Relaxed crystal structures

CaLaGaGeN4 (I-4), no spin, relaxed in r2SCAN:
{"group": "I-4", "cell": {"a": 5.55, "c": 7.226}, "sites": [["Ge", "2a", 0, 0, 0], ["Ga", "2c", 0, 0.5, 0.25], ["Ca", "2b", 0, 0, 0.5], ["La", "2d", 0, 0.5, 0.75], ["N", "8g", 0.1746, 0.2472, 0.1175]]}

Ca4SiN4 (P-43n), no spin, relaxed in r2SCAN:
{"group": "P-43n", "cell": {"a": 10.017}, "sites": [["Si", "2a", 0, 0, 0], ["Si", "6d", 0.25, 0, 0.5], ["N", "8e", 0.1023, 0.1023, 0.1023], ["N", "24i", 0.3471, 0.1017, 0.3909], ["Ca", "8e", 0.8435, 0.8435, 0.8435], ["Ca", "24i", 0.4183, 0.1552, 0.6391]]}

Ca4GeN4 (P-43n), relaxed in r2SCAN:
{"group": "P-43n", "cell": {"a": 10.16}, "sites": [["Ge", "2a", 0, 0, 0], ["Ge", "6d", 0.25, 0, 0.5], ["N", "8e", 0.1073, 0.1073, 0.1073], ["N", "24i", 0.3512, 0.1067, 0.385], ["Ca", "8e", 0.8435, 0.8435, 0.8435], ["Ca", "24i", 0.4173, 0.1552, 0.6399]]}
